Relaxed structures from a DFT study of atomic O adsorbed on Al-terminated θ-CuAl2(001)

They can include metastable forms and reference structures, such as a clean host or a free molecule. Learned potentials proposed many of the starting structures, and made any amorphous part.

A slab (Al64Cu24O), relaxed in rev-vdW-DF2 with the first 48 atoms held:
89
Lattice="12.0884 0 0 0 12.0884 0 0 0 22.5" pbc="T T F"
Al 3.979 0.957 6
Al 10.023 0.957 6
Al 0.957 2.065 6
Al 7.001 2.065 6
Al 5.088 3.979 6
Al 11.132 3.979 6
Al 2.065 5.088 6
Al 8.11 5.088 6
Al 3.979 7.001 6
Al 10.023 7.001 6
Al 0.957 8.11 6
Al 7.001 8.11 6
Al 5.088 10.023 6
Al 11.132 10.023 6
Al 2.065 11.132 6
Al 8.11 11.132 6
Cu 0 0 7.218
Cu 6.044 0 7.218
Cu 3.022 3.022 7.218
Cu 9.066 3.022 7.218
Cu 0 6.044 7.218
Cu 6.044 6.044 7.218
Cu 3.022 9.066 7.218
Cu 9.066 9.066 7.218
Al 2.065 0.957 8.435
Al 8.11 0.957 8.435
Al 5.088 2.065 8.435
Al 11.132 2.065 8.435
Al 0.957 3.979 8.435
Al 7.001 3.979 8.435
Al 3.979 5.088 8.435
Al 10.023 5.088 8.435
Al 2.065 7.001 8.435
Al 8.11 7.001 8.435
Al 5.088 8.11 8.435
Al 11.132 8.11 8.435
Al 0.957 10.023 8.435
Al 7.001 10.023 8.435
Al 3.979 11.132 8.435
Al 10.023 11.132 8.435
Cu 0 0 9.653
Cu 6.044 0 9.653
Cu 3.022 3.022 9.653
Cu 9.066 3.022 9.653
Cu 0 6.044 9.653
Cu 6.044 6.044 9.653
Cu 3.022 9.066 9.653
Cu 9.066 9.066 9.653
Al 3.978 0.955 10.826
Al 10.023 0.956 10.784
Al 0.934 2.064 10.788
Al 6.968 2.086 10.773
Al 5.07 3.978 10.823
Al 11.131 3.956 10.787
Al 8.127 5.114 10.808
Al 3.959 6.981 10.804
Al 10.022 7 10.825
Al 0.957 8.091 10.823
Al 6.995 8.123 10.825
Al 5.102 10.017 10.824
Al 11.154 9.988 10.773
Al 2.091 11.149 10.809
Al 8.141 11.164 10.825
Al 2.054 5.075 10.873
Cu 9.05 3.034 12.086
Cu 6.048 6.041 12.115
Cu 3.019 9.07 12.115
Cu 0.011 12.072 12.087
Cu 6.083 0 12.164
Cu 2.961 3.03 12.158
Cu 0.009 5.982 12.157
Cu 9.068 9.104 12.165
Al 2.079 0.918 13.106
Al 8.045 1.058 13.146
Al 5.086 2.108 13.114
Al 0.645 3.665 13.076
Al 6.962 3.949 13.087
Al 3.954 5.125 13.114
Al 9.987 5.1 13.105
Al 2.1 6.98 13.116
Al 8.142 6.969 13.105
Al 5.072 8.094 13.125
Al 11.175 8.105 13.115
Al 6.917 9.939 13.096
Al 0.925 9.984 13.088
Al 10.115 11.076 13.137
Al 3.949 11.163 13.105
Al 10.811 1.745 13.33
O 9.522 0.46 14.068

A slab (Al64Cu24O), relaxed in rev-vdW-DF2 with the first 48 atoms held:
89
Lattice="12.0884 0 0 0 12.0884 0 0 0 22.5" pbc="T T F"
Al 3.979 0.957 6
Al 10.023 0.957 6
Al 0.957 2.065 6
Al 7.001 2.065 6
Al 5.088 3.979 6
Al 11.132 3.979 6
Al 2.065 5.088 6
Al 8.11 5.088 6
Al 3.979 7.001 6
Al 10.023 7.001 6
Al 0.957 8.11 6
Al 7.001 8.11 6
Al 5.088 10.023 6
Al 11.132 10.023 6
Al 2.065 11.132 6
Al 8.11 11.132 6
Cu 0 0 7.218
Cu 6.044 0 7.218
Cu 3.022 3.022 7.218
Cu 9.066 3.022 7.218
Cu 0 6.044 7.218
Cu 6.044 6.044 7.218
Cu 3.022 9.066 7.218
Cu 9.066 9.066 7.218
Al 2.065 0.957 8.435
Al 8.11 0.957 8.435
Al 5.088 2.065 8.435
Al 11.132 2.065 8.435
Al 0.957 3.979 8.435
Al 7.001 3.979 8.435
Al 3.979 5.088 8.435
Al 10.023 5.088 8.435
Al 2.065 7.001 8.435
Al 8.11 7.001 8.435
Al 5.088 8.11 8.435
Al 11.132 8.11 8.435
Al 0.957 10.023 8.435
Al 7.001 10.023 8.435
Al 3.979 11.132 8.435
Al 10.023 11.132 8.435
Cu 0 0 9.653
Cu 6.044 0 9.653
Cu 3.022 3.022 9.653
Cu 9.066 3.022 9.653
Cu 0 6.044 9.653
Cu 6.044 6.044 9.653
Cu 3.022 9.066 9.653
Cu 9.066 9.066 9.653
Al 3.968 0.946 10.816
Al 10.007 0.95 10.816
Al 0.938 2.084 10.821
Al 6.989 2.071 10.815
Al 5.095 3.966 10.814
Al 11.126 3.984 10.808
Al 2.072 5.103 10.816
Al 8.127 5.103 10.821
Al 3.973 6.985 10.817
Al 10.006 6.982 10.821
Al 0.951 8.121 10.816
Al 7.007 8.104 10.808
Al 5.107 10.004 10.821
Al 11.145 10.016 10.815
Al 2.077 11.143 10.816
Al 8.125 11.137 10.816
Cu 12.086 0.01 12.123
Cu 3.013 3.024 12.123
Cu 9.059 3.04 12.13
Cu 6.065 6.036 12.13
Cu 12.07 6.05 12.13
Cu 9.074 9.044 12.13
Cu 3.033 9.063 12.123
Cu 6.046 12.078 12.123
Al 2.094 0.928 13.094
Al 8.135 0.924 13.099
Al 5.093 2.07 13.114
Al 11.152 2.101 13.106
Al 6.937 3.913 13.081
Al 0.923 3.958 13.107
Al 3.95 5.112 13.099
Al 2.099 6.974 13.099
Al 5.125 8.129 13.104
Al 11.199 8.175 13.078
Al 0.954 10.02 13.114
Al 6.982 9.988 13.105
Al 3.947 11.163 13.093
Al 9.998 11.161 13.099
Al 10.082 5.027 13.198
Al 8.056 7.053 13.196
O 9.069 6.04 14.197
